Relaxed crystal structures

RbBiS2 (R-3m), relaxed in LDA:
{"group": "R-3m", "cell": {"a": 4.077, "c": 22.536}, "sites": [["Rb", "3a", 0, 0, 0], ["Bi", "3b", 0, 0, 0.5], ["S", "6c", 0, 0, 0.2355]]}

BaBiBS4 (P21/m), relaxed in r2SCAN+rVV10:
{"group": "P2_1/m", "cell": {"a": 6.056, "b": 6.409, "c": 8.184, "beta": 96.83}, "sites": [["Ba", "2e", 0.7702, 0.25, 0.096], ["Bi", "2e", 0.7018, 0.75, 0.4691], ["B", "2e", 0.1798, 0.75, 0.3016], ["S", "2e", 0.1465, 0.75, 0.5334], ["S", "2e", 0.8926, 0.75, 0.1698], ["S", "4f", 0.3495, 0.5052, 0.2565]]}

CsBi2BS5 (P21/m), relaxed in r2SCAN+rVV10:
{"group": "P2_1/m", "cell": {"a": 9.072, "b": 4.034, "c": 13.551, "beta": 112.68}, "sites": [["Cs", "2e", 0.2337, 0.75, 0.4838], ["Bi", "2e", 0.7811, 0.25, 0.1458], ["Bi", "2e", 0.8069, 0.25, 0.8508], ["B", "2e", 0.5934, 0.75, 0.2557], ["S", "2e", 0.8916, 0.75, 0.7482], ["S", "2e", 0.8584, 0.75, 0.0312], ["S", "2e", 0.8147, 0.75, 0.314], ["S", "2e", 0.5075, 0.75, 0.1112], ["S", "2e", 0.4753, 0.75, 0.3356]]}

CsBi2BS5 (P21/m), relaxed in r2SCAN+rVV10:
{"group": "P2_1/m", "cell": {"a": 9.061, "b": 3.978, "c": 13.352, "beta": 103.87}, "sites": [["Cs", "2e", 0.2469, 0.75, 0.5127], ["Bi", "2e", 0.9637, 0.25, 0.1601], ["Bi", "2e", 0.3634, 0.25, 0.1648], ["B", "2e", 0.7103, 0.75, 0.2298], ["S", "2e", 0.2299, 0.25, 0.3074], ["S", "2e", 0.1374, 0.75, 0.0789], ["S", "2e", 0.9032, 0.75, 0.3122], ["S", "2e", 0.6901, 0.75, 0.0939], ["S", "2e", 0.5458, 0.75, 0.288]]}

TlBi2BS5 (P21/m), relaxed in r2SCAN+rVV10:
{"group": "P2_1/m", "cell": {"a": 9.056, "b": 3.989, "c": 12.973, "beta": 114.06}, "sites": [["Tl", "2e", 0.2426, 0.75, 0.4917], ["Bi", "2e", 0.7882, 0.25, 0.156], ["Bi", "2e", 0.8017, 0.25, 0.8415], ["B", "2e", 0.603, 0.75, 0.2691], ["S", "2e", 0.8792, 0.75, 0.7306], ["S", "2e", 0.8614, 0.75, 0.0337], ["S", "2e", 0.8266, 0.75, 0.3323], ["S", "2e", 0.5106, 0.75, 0.1171], ["S", "2e", 0.4916, 0.75, 0.3566]]}

CsBi2BS5 (C2/m), no spin, relaxed in r2SCAN+rVV10:
{"group": "C2/m", "cell": {"a": 36.936, "b": 3.951, "c": 6.761, "beta": 97.26}, "sites": [["Cs", "4i", 0.4565, 0, 0.2122], ["Bi", "4i", 0.2448, 0, 0.242], ["Bi", "4i", 0.3497, 0, 0.6295], ["B", "4i", 0.9172, 0, 0.6884], ["S", "4i", 0.2979, 0, 0.9341], ["S", "4i", 0.7947, 0, 0.4563], ["S", "4i", 0.8847, 0, 0.8828], ["S", "4i", 0.8908, 0, 0.4356], ["S", "4i", 0.9644, 0, 0.7445]]}

CsBi2BS5 (C2/m), no spin, relaxed in r2SCAN+rVV10:
{"group": "C2/m", "cell": {"a": 17.212, "b": 3.955, "c": 14.326, "beta": 106.18}, "sites": [["Cs", "4i", 0.8642, 0, 0.4564], ["Bi", "4i", 0.143, 0, 0.1662], ["Bi", "4i", 0.1554, 0, 0.8763], ["B", "4i", 0.5407, 0, 0.2824], ["S", "4i", 0.6972, 0, 0.7654], ["S", "4i", 0.6809, 0, 0.0401], ["S", "4i", 0.6549, 0, 0.3083], ["S", "4i", 0.4895, 0, 0.152], ["S", "4i", 0.4996, 0, 0.3806]]}

CsBiGeS4 (P21), relaxed in r2SCAN+rVV10:
{"group": "P2_1", "cell": {"a": 6.54, "b": 6.848, "c": 9.493, "beta": 111.26}, "sites": [["Cs", "2a", 0.7895, 0.25, 0.0666], ["Bi", "2a", 0.6834, 0.7954, 0.4468], ["Ge", "2a", 0.1232, 0.7282, 0.3243], ["S", "2a", 0.1464, 0.6702, 0.561], ["S", "2a", 0.7742, 0.7468, 0.1807], ["S", "2a", 0.3137, 0.4856, 0.2809], ["S", "2a", 0.3013, -0.0066, 0.2994]]}

CsBiTiS4 (P21), relaxed in r2SCAN+rVV10:
{"group": "P2_1", "cell": {"a": 6.575, "b": 6.936, "c": 9.581, "beta": 111}, "sites": [["Cs", "2a", 0.7872, 0.25, 0.0687], ["Bi", "2a", 0.6775, 0.8241, 0.4346], ["Ti", "2a", 0.1247, 0.7346, 0.3248], ["S", "2a", 0.144, 0.6833, 0.5633], ["S", "2a", 0.769, 0.7466, 0.1764], ["S", "2a", 0.3264, 0.4965, 0.2872], ["S", "2a", 0.3005, 1.0042, 0.2944]]}

Rb2BiBS4 (P21/m), relaxed in r2SCAN:
{"group": "P2_1/m", "cell": {"a": 9.07, "b": 4.161, "c": 12.194, "beta": 95.72}, "sites": [["Rb", "2e", 0.4126, 0.25, 0.1551], ["Rb", "2e", 0.7566, 0.25, 0.513], ["Bi", "2e", 0.9206, 0.25, 0.127], ["B", "2e", 0.7158, 0.75, 0.2754], ["S", "2e", 0.1225, 0.75, 0.0919], ["S", "2e", 0.696, 0.75, 0.1196], ["S", "2e", 0.9063, 0.75, 0.3365], ["S", "2e", 0.5549, 0.75, 0.3489]]}

K2BiBS4 (P21/m), relaxed in r2SCAN+rVV10:
{"group": "P2_1/m", "cell": {"a": 8.762, "b": 4.066, "c": 11.721, "beta": 97.58}, "sites": [["K", "2e", 0.4134, 0.25, 0.1584], ["K", "2e", 0.7544, 0.25, 0.5123], ["Bi", "2e", 0.9212, 0.25, 0.1319], ["B", "2e", 0.7084, 0.75, 0.2787], ["S", "2e", 0.1315, 0.75, 0.0979], ["S", "2e", 0.684, 0.75, 0.1167], ["S", "2e", 0.9074, 0.75, 0.3455], ["S", "2e", 0.5448, 0.75, 0.3547]]}

Cs2BiBS4 (C2/m), relaxed in r2SCAN:
{"group": "C2/m", "cell": {"a": 24.839, "b": 4.184, "c": 9.306, "beta": 95.13}, "sites": [["Cs", "4i", 0.3275, 0, 0.4192], ["Cs", "4i", 0.5167, 0, 0.7736], ["Bi", "4i", 0.3134, 0, 0.9266], ["B", "4i", 0.8895, 0, 0.7321], ["S", "4i", 0.7937, 0, 0.1204], ["S", "4i", 0.8128, 0, 0.7112], ["S", "4i", 0.9179, 0, 0.9188], ["S", "4i", 0.9268, 0, 0.5766]]}

Cs5Bi3B2S10 (P2/m), relaxed in r2SCAN+rVV10:
{"group": "P2/m", "cell": {"a": 9.325, "b": 4.112, "c": 15.451, "beta": 100.39}, "sites": [["Cs", "1e", 0.5, 0.5, 0], ["Cs", "2m", 0.3802, 0, 0.2241], ["Cs", "2m", 0.7756, 0, 0.5373], ["Bi", "1b", 0, 0.5, 0], ["Bi", "2m", 0.8894, 0, 0.2083], ["B", "2n", 0.7031, 0.5, 0.3293], ["S", "2n", 0.0819, 0.5, 0.1843], ["S", "2m", 0.8039, 0, 0.0293], ["S", "2n", 0.668, 0.5, 0.2053], ["S", "2n", 0.8962, 0.5, 0.3764], ["S", "2n", 0.5554, 0.5, 0.3884]]}
